Relaxed surfaces of Sr3V2O8 (R-3m)

Miller indices refer to the conventional cell with roughly a = 5.6 Å, c = 20.1 Å. A slab's termination, or an adsorbate's site, needn't be the most stable one. Unless it was free, the lattice is the bulk crystal's, which may come from another functional.

A (10-11) slab (80 O, 30 Sr and 20 V atoms), relaxed in r2SCAN with the first 52 atoms held:
130
Lattice="7.4475 0 0 -3.2227 10.3927 0 0 0 39.0105" pbc="T T F"
V 4.134 1.347 15.227
V -1.201 6.543 15.227
O 2.61 1.966 15.624
O 4.723 7.163 15.624
O 5.355 2.357 15.875
O -1.031 4.967 15.875
O 0.02 7.554 15.875
O 1.081 10.164 15.875
O 7.368 0.032 16.042
O 2.033 5.228 16.042
Sr 0.436 2.85 16.191
Sr 2.549 8.046 16.191
Sr 4.225 4.338 17.144
Sr -1.11 9.534 17.144
Sr 5.901 0.629 18.098
Sr 0.566 5.825 18.098
O -1.031 3.447 18.246
O 1.081 8.643 18.246
O 0.982 1.122 18.414
O 2.033 3.708 18.414
O 3.094 6.318 18.414
O 4.146 8.904 18.414
O 3.727 1.512 18.664
O -1.608 6.709 18.664
V 2.203 2.132 19.062
V 4.316 7.328 19.062
V 6.246 3.516 19.949
V 0.911 8.712 19.949
O 4.723 4.135 20.346
O -0.612 9.332 20.346
O 6.416 1.94 20.597
O 0.02 4.526 20.597
O 1.081 7.136 20.597
O 2.133 9.722 20.597
O 2.033 2.201 20.764
O 4.146 7.397 20.764
Sr 2.549 5.019 20.913
Sr -2.786 10.215 20.913
Sr 4.225 1.31 21.866
Sr -1.11 6.506 21.866
Sr 0.566 2.798 22.82
Sr 2.678 7.994 22.82
O 6.416 0.419 22.969
O 1.081 5.616 22.969
O 2.033 0.68 23.136
O 3.094 3.29 23.136
O 4.146 5.877 23.136
O -2.241 8.487 23.136
O 5.839 3.681 23.387
O 0.504 8.878 23.387
V 4.316 4.301 23.784
V -1.02 9.497 23.784
Sr 7.348 0.025 8.297
O 1.313 2.142 8.712
Sr -1.606 6.632 8.833
O -1.156 9.455 8.774
Sr 3.682 1.671 8.946
O 4.096 4.365 8.884
O -0.184 4.571 8.882
O 3.665 7.884 8.893
O 1.838 9.872 8.944
O 0.86 7.187 9.079
O 6.123 1.977 9.152
V 0.022 3.019 9.464
V 2.089 8.256 9.503
V -1.247 9.56 10.469
V 4.103 4.454 10.552
O -2.781 10.239 10.774
O 3.175 0.225 11.1
O 5.475 5.355 11.086
O 4.152 2.841 11.194
O 0.194 3.141 11.179
O 2.797 5.326 11.188
O -1.122 8.002 11.16
O 2.081 8.344 11.234
Sr 0.513 5.85 11.324
Sr 5.716 0.642 11.514
Sr 4.144 7.237 12.442
Sr 2.083 2.086 12.58
Sr 5.937 3.714 13.326
Sr 0.53 8.79 13.353
O 4.294 1.248 13.526
O -1.025 6.471 13.523
O -0.179 1.519 13.652
O 1.001 4.089 13.749
O 1.992 6.734 13.725
O 3.104 9.297 13.704
O -1.599 9.847 13.901
O 3.765 4.589 13.99
V 2.206 5.153 14.348
V -3.158 10.354 14.334
V 6.244 0.494 24.662
V 0.937 5.686 24.677
O 4.685 1.059 25.021
O -0.621 6.193 25.109
O 0.001 1.558 25.262
O 2.123 6.743 25.307
O 3.235 9.306 25.285
O 1.181 4.129 25.359
O 4.156 4.4 25.484
O -1.195 9.569 25.488
Sr 2.513 1.934 25.684
Sr 4.697 7.25 25.657
Sr -1.081 3.561 26.43
Sr 1.083 8.804 26.568
Sr 2.734 5.006 27.496
Sr -2.733 10.191 27.686
O 5.653 0.322 27.823
O 0.808 2.507 27.831
O 4.297 2.806 27.816
O 3.146 7.696 27.776
O 2.975 0.293 27.924
O 5.275 5.423 27.91
O -1.099 8.038 27.85
O 0.561 5.801 28.237
V 4.347 1.194 28.458
V -0.974 6.48 28.541
V 0.98 2.629 29.547
V 3.138 7.784 29.507
O 2.327 3.671 29.858
O 4.367 8.853 29.932
O 1.186 1.076 30.128
O 4.353 1.282 30.126
Sr 4.767 3.977 30.064
O 3.389 6.168 30.067
O 1.562 8.156 30.118
O -1.065 6.585 30.237
Sr -0.614 9.409 30.178
O -0.311 3.506 30.299
Sr 1.102 5.622 30.714

A (01-15) slab (48 O, 18 Sr and 12 V atoms), relaxed in r2SCAN with the first 26 atoms held:
78
Lattice="5.6093 0 0 2.8046 10.5132 0 0 0 33.313" pbc="T T F"
O 2.805 7.163 13.898
O 1.409 4.134 14.054
O 4.201 4.134 14.054
O 2.805 9.852 14.618
V 2.805 3.882 15.013
Sr 5.609 1.882 15.137
Sr 5.609 6.062 15.107
Sr 5.609 10.242 15.077
V 2.805 8.243 15.201
O 2.805 2.272 15.597
O 4.201 7.991 16.16
O 7.018 7.991 16.16
O 2.805 4.961 16.316
O 5.609 3.422 16.997
O 1.396 0.393 17.153
O 4.213 0.393 17.153
O 5.609 6.111 17.716
V 5.609 0.141 18.112
Sr 2.805 2.321 18.206
Sr 2.805 6.501 18.176
Sr 5.609 8.654 18.236
V 5.609 4.502 18.3
O 2.805 9.044 18.695
O 1.396 4.249 19.259
O 4.213 4.249 19.259
O 5.609 1.22 19.415
O 5.609 4.297 7.675
O 1.44 1.172 8.05
O 4.169 1.172 8.05
O 5.609 7.061 8.362
Sr 5.609 9.633 8.822
V 5.609 0.82 8.853
Sr 2.805 3.093 8.853
V 5.609 5.396 8.898
Sr 2.805 7.169 9.13
O 2.805 9.601 9.101
O 1.431 5.092 9.842
O 4.179 5.092 9.842
O 5.609 1.595 10.38
O 2.805 0.214 10.941
O 4.19 7.896 11.035
O 7.029 7.896 11.035
O 2.805 3.032 11.408
Sr 5.609 3.433 11.954
V 5.609 7.614 11.953
Sr 2.805 9.871 11.97
V 2.805 1.446 12.102
Sr 2.805 5.593 12.086
O 5.609 5.973 12.458
O 1.424 1.256 13.087
O 4.186 1.256 13.087
O 5.609 8.598 13.323
O 5.609 10.299 19.99
O 4.228 7.128 20.226
O 6.99 7.128 20.226
O 2.805 2.411 20.855
Sr 5.609 2.79 21.227
V 5.609 6.937 21.211
Sr 2.805 9.025 21.343
V 2.805 0.769 21.36
Sr 2.805 4.95 21.359
O 5.609 5.351 21.905
O 1.385 0.488 22.278
O 4.224 0.488 22.278
O 5.609 8.169 22.372
O 2.805 6.788 22.933
O 1.374 3.292 23.471
O 4.235 3.292 23.471
Sr 5.609 1.215 24.183
O 2.805 9.296 24.212
V 2.805 2.988 24.415
Sr 5.609 5.29 24.46
V 2.805 7.563 24.46
Sr 5.609 9.264 24.491
O 2.805 1.323 24.951
O 4.245 7.211 25.263
O 6.974 7.211 25.263
O 2.805 4.086 25.638
